Relaxed point defects in WTeSe (Pnnm)

Each is one defect in a periodic cell, named by the atoms that it adds and removes. Nearby atoms may have rearranged, and its site needn't be the most stable one. Unless it was free, the lattice is the bulk crystal's, which may come from another functional.

Se in place of one W atom (Se25Te24W23, charge -1, atomic moments summing to 0.9 μB), loosely relaxed in r2SCAN+rVV10:
72
Lattice="11.7813 0 0 5.8906 0 -10.2474 0 13.8644 0" pbc="T T T"
Te 10.09 1.572 -10.233
Te 15.968 1.657 -10.214
Se 10.015 4.985 -10.214
Se 15.952 4.996 -10.222
Se 13.636 8.804 -10.246
W 15.586 10.412 -10.245
Se 12.977 1.861 -8.526
W 11.051 3.473 -8.516
Te 6.96 5.33 -8.454
Te 12.989 5.351 -8.523
Te 10.669 8.509 -8.544
Te 16.561 8.514 -8.543
W 6.753 10.392 -8.538
W 12.638 10.394 -8.548
Se 10.683 11.993 -8.546
Se 16.582 12 -8.535
Se 6.969 1.921 -8.399
W 4.99 3.485 -8.348
Te 9.925 1.603 -6.88
Se 9.909 5.048 -6.877
W 13.927 3.46 -6.796
Se 7.742 8.792 -6.837
Se 13.632 8.799 -6.84
W 9.692 10.4 -6.84
W 15.59 10.399 -6.835
Te 7.722 12.283 -6.838
Te 13.614 12.272 -6.84
Te 4.071 1.539 -6.726
W 7.936 3.455 -6.7
Se 4.033 5.124 -6.719
Se 12.852 1.869 -5.171
W 10.898 3.47 -5.173
Te 12.865 5.345 -5.162
W 5.015 3.477 -5.075
Te 6.975 5.369 -5.057
Te 4.783 8.512 -5.129
Te 10.664 8.518 -5.13
W 6.753 10.39 -5.136
W 12.641 10.389 -5.136
Se 4.799 11.989 -5.121
Se 10.688 11.996 -5.133
Se 6.962 1.867 -5.021
Te 9.91 1.595 -3.467
Se 9.926 5.063 -3.463
W 13.704 3.45 -3.39
Se 7.742 8.804 -3.419
Se 13.636 8.805 -3.423
W 3.821 10.387 -3.417
W 9.697 10.406 -3.423
Te 7.719 12.27 -3.422
Te 13.634 12.253 -3.431
Te 4.027 1.657 -3.299
W 7.975 3.48 -3.347
Se 4.009 4.99 -3.289
Se 12.675 1.479 -2.062
Te 12.745 5.664 -1.968
W 11.031 3.46 -1.835
Se 7.099 1.812 -1.667
Te 7.094 5.405 -1.652
Te 4.784 8.501 -1.704
Te 10.652 8.533 -1.707
W 6.749 10.392 -1.708
W 12.64 10.394 -1.715
Se 4.795 11.992 -1.707
Se 10.687 12 -1.711
W 5.225 3.459 -1.646
Se 1.693 3.421 -0.722
W 8.035 3.463 -0.001
Se 1.847 8.798 -0.002
W 3.809 10.394 -0.005
Te 1.837 12.276 -0.002
Te 7.722 12.282 -0.004

Te in place of one W atom (Se24Te25W23, charge -2), loosely relaxed in r2SCAN+rVV10:
72
Lattice="11.7813 0 0 5.8906 0 -10.2474 0 13.8644 0" pbc="T T T"
Te 10.117 1.566 -10.214
Te 15.925 1.628 -10.227
W 13.91 3.459 -10.243
Se 15.905 5.017 -10.229
Se 10.075 5.055 -10.21
W 12.641 10.392 -8.551
Se 12.962 1.85 -8.529
W 11.046 3.467 -8.473
Te 12.967 5.356 -8.533
Te 10.67 8.508 -8.545
Te 16.562 8.515 -8.548
W 6.756 10.392 -8.543
Se 10.685 11.99 -8.547
Se 16.584 11.999 -8.539
Se 6.941 1.865 -8.366
W 4.974 3.467 -8.403
Te 6.963 5.344 -8.423
Te 4.063 1.551 -6.751
Te 9.941 1.598 -6.846
W 13.918 3.462 -6.825
Se 4.04 5.11 -6.757
Se 9.923 5.057 -6.842
Se 7.745 8.79 -6.84
Se 13.635 8.798 -6.841
W 9.695 10.398 -6.839
W 15.592 10.399 -6.838
Te 7.726 12.28 -6.838
Te 13.615 12.271 -6.84
W 7.969 3.462 -6.691
Se 12.863 1.867 -5.181
W 10.903 3.467 -5.154
Te 12.875 5.345 -5.177
W 5.018 3.477 -5.087
Te 6.974 5.37 -5.072
Te 4.783 8.507 -5.135
Te 10.668 8.512 -5.13
W 6.754 10.388 -5.138
W 12.644 10.387 -5.133
Se 4.8 11.99 -5.126
Se 10.69 11.995 -5.13
Se 6.955 1.853 -5.05
Te 9.89 1.592 -3.46
W 1.988 3.461 -3.453
Se 9.898 5.07 -3.463
W 7.95 3.471 -3.373
Se 7.743 8.801 -3.421
Se 13.636 8.799 -3.423
W 3.818 10.388 -3.423
W 9.699 10.402 -3.423
Te 7.721 12.27 -3.423
Te 13.63 12.262 -3.429
Te 4.031 1.639 -3.334
Se 4.015 5.027 -3.337
Se 12.69 1.573 -2.037
Te 12.727 5.602 -1.963
W 10.925 3.464 -1.808
Se 7.06 1.828 -1.678
W 5.181 3.475 -1.688
Te 7.074 5.387 -1.67
Te 4.783 8.502 -1.711
Te 10.658 8.526 -1.71
W 6.75 10.39 -1.711
W 12.642 10.392 -1.718
Se 4.795 11.99 -1.712
Se 10.689 12.001 -1.715
Te 1.882 3.423 -0.427
Se 1.848 8.795 -0.006
Se 7.747 8.799 -0.003
W 3.807 10.393 -0.007
W 9.695 10.411 -0.004
Te 1.838 12.279 -0.006
Te 7.721 12.282 -0.007

Te in place of one W atom (Se24Te25W23, charge -1, atomic moments summing to 0.9 μB), relaxed in r2SCAN+rVV10:
72
Lattice="11.7813 0 0 5.8906 0 -10.2474 0 13.8644 0" pbc="T T T"
Te 10.137 1.555 -10.228
Te 15.92 1.614 -10.239
W 13.914 3.456 -10.242
Se 10.095 5.048 -10.213
Se 15.897 5.029 -10.242
Se 12.989 1.839 -8.522
W 11.095 3.469 -8.522
Te 13 5.364 -8.525
Te 10.669 8.511 -8.544
Te 16.558 8.52 -8.547
W 6.753 10.393 -8.542
W 12.64 10.393 -8.549
Se 10.684 11.991 -8.545
Se 16.581 12 -8.539
W 4.957 3.467 -8.427
Te 6.949 5.343 -8.414
Se 6.927 1.861 -8.35
Te 9.922 1.622 -6.879
Se 9.908 5.027 -6.879
Te 4.069 1.549 -6.753
W 13.92 3.459 -6.806
Se 4.047 5.105 -6.758
Se 7.742 8.793 -6.837
Se 13.633 8.801 -6.839
W 9.694 10.399 -6.839
W 15.589 10.401 -6.836
Te 7.724 12.279 -6.836
Te 13.614 12.272 -6.838
W 7.908 3.459 -6.677
Se 12.854 1.859 -5.179
W 10.904 3.47 -5.157
Te 12.87 5.351 -5.174
W 5.022 3.474 -5.083
Te 4.78 8.513 -5.132
Te 10.665 8.516 -5.13
W 6.753 10.39 -5.135
W 12.641 10.39 -5.133
Se 4.799 11.992 -5.124
Se 10.687 11.996 -5.132
Se 6.954 1.848 -5.02
Te 6.972 5.377 -5.042
Te 9.904 1.586 -3.466
W 2.004 3.457 -3.466
Se 9.91 5.075 -3.465
W 7.97 3.471 -3.361
Se 7.742 8.803 -3.419
Se 13.634 8.802 -3.422
W 3.814 10.392 -3.422
W 9.698 10.404 -3.424
Te 7.72 12.27 -3.421
Te 13.626 12.262 -3.428
Te 4.029 1.622 -3.347
Se 4.014 5.032 -3.348
Se 12.703 1.589 -2.03
Te 12.741 5.586 -1.959
W 10.92 3.463 -1.802
Se 7.062 1.825 -1.678
W 5.174 3.466 -1.714
Te 7.069 5.385 -1.663
Te 4.778 8.508 -1.709
Te 10.657 8.53 -1.709
W 6.749 10.391 -1.709
W 12.641 10.394 -1.714
Se 4.793 11.991 -1.711
Se 10.688 12.001 -1.714
Te 1.879 3.428 -0.402
Se 1.846 8.797 -0.003
Se 7.744 8.802 -0.001
W 3.806 10.396 -0.005
W 9.694 10.412 -0.003
Te 1.836 12.279 -0.004
Te 7.72 12.281 -0.005

Te in place of one W atom (Se24Te25W23, charge +1, atomic moments summing to 0.9 μB), relaxed in r2SCAN+rVV10:
72
Lattice="11.7813 0 0 5.8906 0 -10.2474 0 13.8644 0" pbc="T T T"
Te 10.11 1.572 -10.246
Te 15.906 1.584 -10.245
W 13.928 3.46 -10.235
W 11.102 3.465 -8.551
Te 12.986 5.391 -8.558
Se 12.986 1.828 -8.544
W 4.969 3.482 -8.466
Te 10.652 8.509 -8.546
Te 16.537 8.526 -8.546
W 6.733 10.393 -8.545
W 12.62 10.389 -8.546
Se 10.666 11.99 -8.543
Se 16.559 11.995 -8.541
Te 6.923 5.437 -8.29
Se 6.899 1.804 -8.225
Te 9.926 1.63 -6.883
Se 9.919 5.021 -6.886
Te 4.053 1.58 -6.771
W 13.877 3.473 -6.837
Se 4.041 5.084 -6.765
Se 7.721 8.801 -6.834
Se 13.614 8.801 -6.836
W 9.679 10.395 -6.841
W 15.569 10.4 -6.834
Te 7.707 12.267 -6.832
Te 13.595 12.267 -6.838
W 7.91 3.472 -6.628
Se 12.843 1.826 -5.245
W 10.934 3.477 -5.159
Te 12.857 5.409 -5.237
W 5.054 3.474 -5.071
Te 4.756 8.517 -5.126
Te 10.646 8.52 -5.129
W 6.731 10.388 -5.126
W 12.622 10.39 -5.131
Se 4.777 11.99 -5.122
Se 10.667 11.992 -5.132
Se 6.967 1.83 -5
Te 6.978 5.411 -5.003
W 13.809 3.468 -3.617
Te 9.939 1.575 -3.465
Se 9.931 5.091 -3.467
Te 4.044 1.621 -3.363
W 8.004 3.471 -3.385
Se 4.033 5.02 -3.356
Se 7.723 8.802 -3.415
Se 13.611 8.8 -3.419
W 3.789 10.394 -3.418
W 9.679 10.402 -3.421
Te 7.703 12.267 -3.418
Te 13.597 12.266 -3.425
Se 12.818 1.811 -2.019
Te 12.838 5.44 -1.952
W 10.873 3.478 -1.777
Se 7.093 1.832 -1.689
W 5.195 3.46 -1.69
Te 7.09 5.384 -1.672
Te 4.762 8.509 -1.708
Te 10.649 8.525 -1.711
W 6.729 10.39 -1.71
W 12.623 10.393 -1.712
Se 4.775 11.99 -1.709
Se 10.669 11.996 -1.712
Te 1.591 3.499 -0.001
Se 4.159 4.984 -0.002
Se 9.984 5.08 -0.002
Se 1.831 8.797 -0.002
Se 7.724 8.802 -0.002
W 3.789 10.395 -0.005
W 9.677 10.405 -0.006
Te 1.82 12.277 -0.003
Te 7.7 12.273 -0.004

W in place of one Se atom (Se23Te24W25, charge -2), relaxed in r2SCAN+rVV10:
72
Lattice="11.7813 0 0 5.8906 0 -10.2474 0 13.8644 0" pbc="T T T"
W 10.662 4.71 -10.244
Se 15.88 5.145 -10.242
Se 12.891 1.914 -8.568
Se 7.064 1.957 -8.571
Te 10.619 8.479 -8.557
Se 16.537 11.974 -8.552
W 5.071 3.533 -8.549
Te 7.14 5.379 -8.525
Te 12.833 5.432 -8.544
Te 16.526 8.498 -8.54
W 6.717 10.378 -8.548
W 12.588 10.368 -8.54
Se 10.646 11.987 -8.545
W 10.843 3.395 -8.247
Te 4.054 1.621 -6.907
Se 4.026 5.096 -6.859
W 8.037 3.466 -6.76
W 13.843 3.476 -6.841
Se 7.706 8.786 -6.835
Se 13.592 8.781 -6.834
W 9.66 10.389 -6.845
W 15.542 10.386 -6.84
Te 7.682 12.264 -6.84
Te 13.573 12.268 -6.844
Te 9.883 1.441 -6.672
Se 9.919 5.119 -6.708
W 5.013 3.464 -5.178
Se 6.978 1.874 -5.106
Se 12.872 1.876 -5.132
W 10.912 3.469 -5.077
Te 6.978 5.347 -5.128
Te 12.886 5.341 -5.115
Te 4.737 8.51 -5.124
Te 10.637 8.507 -5.132
W 6.711 10.38 -5.134
W 12.608 10.382 -5.137
Se 4.755 11.979 -5.133
Se 10.648 11.975 -5.122
Te 3.997 1.446 -3.559
Se 4.037 5.088 -3.517
W 2.128 3.458 -3.45
W 7.946 3.484 -3.404
Se 9.93 5.089 -3.387
Se 7.701 8.789 -3.425
Se 13.593 8.793 -3.421
W 3.766 10.398 -3.412
W 9.662 10.383 -3.414
Te 7.681 12.255 -3.417
Te 13.568 12.268 -3.418
Te 9.957 1.634 -3.345
W 5.038 3.373 -1.989
Se 1.164 1.94 -1.663
Se 7.047 1.876 -1.697
W 10.976 3.538 -1.679
Te 1.259 5.391 -1.714
Te 6.96 5.456 -1.707
Te 4.723 8.481 -1.711
Te 10.638 8.494 -1.715
W 6.693 10.368 -1.713
W 12.601 10.382 -1.709
Se 4.756 11.991 -1.705
Se 10.645 11.979 -1.705
Te 4.159 1.669 -0.004
Te 9.977 1.674 0.001
W 2.252 3.572 -0.009
W 8.009 3.569 -0.021
Se 1.814 8.787 -0.005
Se 7.692 8.772 -0.003
W 3.774 10.385 -0.009
W 9.662 10.371 -0.01
Te 7.683 12.244 -0.002
Te 1.804 12.273 -0.004

W in place of one Se atom (Se23Te24W25, charge -3, atomic moments summing to 0.8 μB), relaxed in r2SCAN+rVV10:
72
Lattice="11.7813 0 0 5.8906 0 -10.2474 0 13.8644 0" pbc="T T T"
W 8.137 3.579 -10.246
W 13.974 3.552 -10.244
Se 15.904 5.17 -10.244
Se 12.877 1.923 -8.569
Se 7.061 1.961 -8.561
W 5.065 3.536 -8.553
Te 10.628 8.47 -8.561
Se 16.545 11.971 -8.551
Te 7.135 5.382 -8.522
Te 12.819 5.412 -8.549
Te 16.533 8.494 -8.539
W 6.726 10.375 -8.548
W 12.591 10.367 -8.536
Se 10.653 11.99 -8.548
W 10.819 3.402 -8.244
Te 4.053 1.623 -6.907
W 13.849 3.481 -6.851
Se 4.025 5.102 -6.86
W 8.047 3.47 -6.76
Se 7.714 8.783 -6.835
Se 13.599 8.775 -6.836
W 9.667 10.389 -6.85
W 15.545 10.385 -6.837
Te 7.688 12.263 -6.839
Te 13.579 12.271 -6.841
Te 9.878 1.434 -6.676
Se 9.915 5.138 -6.706
W 4.99 3.469 -5.167
Se 6.969 1.884 -5.106
Se 12.861 1.89 -5.14
W 10.883 3.471 -5.079
Te 6.969 5.341 -5.122
Te 12.874 5.33 -5.115
Te 4.744 8.505 -5.127
Te 10.643 8.506 -5.133
W 6.716 10.377 -5.135
W 12.616 10.38 -5.142
Se 4.761 11.977 -5.13
Se 10.655 11.972 -5.122
Te 3.992 1.42 -3.573
W 2.156 3.455 -3.461
Se 4.021 5.129 -3.534
W 7.95 3.485 -3.401
Se 9.92 5.094 -3.382
Se 7.707 8.787 -3.423
Se 13.602 8.793 -3.422
W 3.779 10.396 -3.405
W 9.67 10.383 -3.409
Te 7.685 12.254 -3.414
Te 13.577 12.266 -3.416
Te 9.948 1.63 -3.343
W 4.959 3.385 -2.013
Se 7.012 1.914 -1.681
Se 1.168 1.951 -1.673
W 10.966 3.539 -1.679
Te 1.253 5.385 -1.717
Te 6.941 5.414 -1.688
Te 4.732 8.467 -1.707
Te 10.646 8.487 -1.717
W 6.688 10.366 -1.714
W 12.606 10.379 -1.708
Se 4.76 11.999 -1.703
Se 10.655 11.981 -1.704
Te 4.147 1.67 -0.005
Te 10.005 1.652 -0.001
W 4.719 4.711 -0.009
Se 1.822 8.782 -0.006
Se 7.698 8.773 -0.004
W 3.785 10.383 -0.011
W 9.675 10.369 -0.013
Te 7.689 12.239 -0.002
Te 1.814 12.274 -0.003

W in place of one Te atom (Se24Te23W25, charge -2, atomic moments summing to 1.6 μB), relaxed in r2SCAN+rVV10:
72
Lattice="11.7813 0 0 5.8906 0 -10.2474 0 13.8644 0" pbc="T T T"
W 13.877 3.447 -10.173
Se 9.879 5.006 -10.159
W 9.588 2.211 -9.685
Se 7.06 1.834 -8.61
Te 10.687 8.513 -8.56
Te 16.575 8.529 -8.561
W 6.769 10.408 -8.569
W 12.654 10.401 -8.565
Se 10.701 12.007 -8.57
Se 16.596 12.012 -8.561
Se 12.954 1.787 -8.532
W 5.067 3.429 -8.544
W 11.204 3.549 -8.475
Te 7.01 5.303 -8.512
Te 13.075 5.482 -8.535
Te 9.979 1.515 -6.938
W 13.925 3.44 -6.873
Se 7.754 8.814 -6.854
W 9.716 10.41 -6.86
W 15.607 10.416 -6.853
Te 7.744 12.291 -6.859
Te 13.629 12.288 -6.854
Te 4.091 1.544 -6.824
W 7.938 3.378 -6.755
Se 4.102 5.009 -6.801
Se 9.905 5.023 -6.837
Se 13.649 8.816 -6.849
W 10.9 3.435 -5.166
Te 12.887 5.294 -5.176
Se 6.951 1.772 -5.063
Se 12.893 1.87 -5.15
W 5.02 3.393 -5.068
Te 6.97 5.271 -5.086
Te 4.794 8.529 -5.143
Te 10.681 8.523 -5.146
W 6.764 10.409 -5.147
W 12.652 10.406 -5.147
Se 4.81 12.012 -5.139
Se 10.7 12.008 -5.149
Te 9.934 1.544 -3.45
Se 9.882 5.032 -3.472
W 7.957 3.396 -3.402
W 2.004 3.461 -3.383
Se 7.753 8.81 -3.439
Se 13.646 8.812 -3.441
W 3.822 10.413 -3.435
W 9.705 10.417 -3.445
Te 7.732 12.292 -3.435
Te 13.626 12.286 -3.438
Te 3.984 1.555 -3.262
Se 4.037 4.974 -3.329
Te 12.783 5.506 -1.851
Se 1.027 1.79 -1.782
W 10.918 3.461 -1.786
Te 6.963 5.268 -1.676
Te 4.794 8.517 -1.731
Te 10.669 8.537 -1.731
W 6.763 10.404 -1.73
W 12.659 10.401 -1.73
Se 4.808 12.008 -1.719
Se 10.701 12.005 -1.728
Se 6.947 1.827 -1.614
W 4.972 3.372 -1.548
W 1.851 3.568 -0.24
Te 9.963 1.589 -0.031
Se 9.964 5.018 -0.019
Se 1.862 8.802 -0.021
Se 7.756 8.81 -0.024
W 3.823 10.399 -0.021
W 9.708 10.417 -0.018
Te 1.87 12.296 -0.026
Te 7.735 12.289 -0.021

W in place of one Te atom (Se24Te23W25, charge -1, atomic moments summing to 0.7 μB), relaxed in r2SCAN+rVV10:
72
Lattice="11.7813 0 0 5.8906 0 -10.2474 0 13.8644 0" pbc="T T T"
W 13.881 3.448 -10.185
Se 9.875 5.01 -10.155
W 9.582 2.209 -9.658
Se 7.033 1.798 -8.616
W 5.062 3.427 -8.563
Te 10.686 8.518 -8.558
Te 16.577 8.534 -8.562
W 6.771 10.411 -8.571
W 12.657 10.399 -8.566
Se 10.704 12.004 -8.571
Se 16.595 12.012 -8.561
Se 12.949 1.8 -8.532
W 11.187 3.553 -8.459
Te 6.993 5.322 -8.5
Te 13.07 5.473 -8.532
Te 9.984 1.494 -6.927
W 13.909 3.439 -6.853
Se 7.756 8.817 -6.855
W 9.717 10.413 -6.859
W 15.608 10.417 -6.853
Te 7.745 12.289 -6.859
Te 13.629 12.285 -6.855
Te 4.085 1.55 -6.823
W 7.962 3.365 -6.824
Se 4.098 5.001 -6.806
Se 9.903 5.033 -6.828
Se 13.651 8.817 -6.848
W 10.92 3.436 -5.175
Te 12.89 5.307 -5.167
Se 6.967 1.792 -5.089
Se 12.893 1.855 -5.144
W 5.021 3.395 -5.066
Te 6.985 5.253 -5.108
Te 4.796 8.531 -5.144
Te 10.682 8.529 -5.145
W 6.766 10.41 -5.147
W 12.655 10.406 -5.145
Se 4.81 12.011 -5.14
Se 10.703 12.008 -5.147
Te 9.938 1.548 -3.452
Se 9.885 5.024 -3.475
W 7.957 3.397 -3.398
W 2.015 3.457 -3.398
Se 7.754 8.81 -3.44
Se 13.647 8.811 -3.439
W 3.822 10.413 -3.436
W 9.706 10.418 -3.443
Te 7.733 12.291 -3.435
Te 13.628 12.285 -3.438
Te 3.99 1.551 -3.259
Se 4.041 4.979 -3.332
Se 1.031 1.811 -1.769
W 10.901 3.46 -1.769
Te 12.787 5.483 -1.844
Te 6.959 5.276 -1.681
Te 4.795 8.519 -1.732
Te 10.672 8.54 -1.732
W 6.766 10.403 -1.731
W 12.66 10.403 -1.73
Se 4.809 12.003 -1.719
Se 10.703 12.007 -1.729
Se 6.941 1.829 -1.614
W 4.971 3.385 -1.552
W 1.841 3.568 -0.188
Te 9.953 1.577 -0.032
Se 9.953 5.03 -0.018
Se 1.862 8.803 -0.022
Se 7.759 8.811 -0.025
W 3.822 10.398 -0.022
W 9.71 10.418 -0.02
Te 1.871 12.294 -0.029
Te 7.735 12.286 -0.022

W in place of one Te atom (Se24Te23W25, charge -3, atomic moments summing to 0.8 μB), loosely relaxed in r2SCAN+rVV10:
72
Lattice="11.7813 0 0 5.8906 0 -10.2474 0 13.8644 0" pbc="T T T"
W 13.869 3.449 -10.169
Se 9.882 5.031 -10.159
W 9.586 2.215 -9.653
Se 7.06 1.827 -8.611
W 5.062 3.427 -8.553
Te 10.686 8.498 -8.566
Te 16.582 8.533 -8.565
W 6.782 10.412 -8.583
W 12.637 10.4 -8.571
Se 10.7 12.027 -8.574
Se 16.603 12.01 -8.567
Se 12.939 1.785 -8.535
W 11.198 3.556 -8.481
Te 7.015 5.29 -8.516
Te 13.07 5.498 -8.533
Te 9.966 1.486 -6.932
W 13.905 3.439 -6.873
Se 7.76 8.824 -6.859
Se 13.648 8.821 -6.855
W 9.73 10.414 -6.867
W 15.613 10.419 -6.853
Te 7.756 12.297 -6.864
Te 13.628 12.285 -6.856
Te 4.082 1.55 -6.824
Se 4.095 4.997 -6.802
Se 9.9 5.019 -6.834
W 7.933 3.367 -6.749
Se 12.888 1.864 -5.151
W 10.903 3.438 -5.165
Te 12.887 5.3 -5.17
Te 10.686 8.517 -5.154
Se 10.705 12.016 -5.153
Se 6.944 1.762 -5.059
W 5.022 3.389 -5.062
Te 6.967 5.27 -5.088
Te 4.795 8.534 -5.141
W 6.764 10.413 -5.149
W 12.648 10.405 -5.149
Se 4.811 12.016 -5.139
Te 9.936 1.546 -3.455
Se 9.883 5.03 -3.469
W 9.717 10.418 -3.451
W 7.957 3.392 -3.41
W 1.994 3.456 -3.379
Se 7.757 8.818 -3.443
Se 13.646 8.811 -3.443
W 3.821 10.417 -3.435
Te 7.738 12.29 -3.436
Te 13.627 12.289 -3.437
Te 3.98 1.553 -3.254
Se 4.035 4.962 -3.319
Se 1.022 1.783 -1.779
W 10.916 3.461 -1.779
Te 12.784 5.509 -1.848
Te 6.958 5.267 -1.676
Te 4.797 8.514 -1.73
Te 10.675 8.533 -1.737
W 6.764 10.403 -1.725
W 12.663 10.401 -1.727
Se 4.81 12.01 -1.717
Se 10.707 12.009 -1.729
Se 6.948 1.827 -1.614
W 4.965 3.36 -1.521
W 1.867 3.561 -0.25
Te 9.954 1.588 -0.032
Se 9.958 5.022 -0.017
Se 1.869 8.797 -0.025
Se 7.758 8.808 -0.024
W 3.827 10.401 -0.014
W 9.715 10.416 -0.023
Te 1.883 12.314 -0.024
Te 7.738 12.288 -0.02
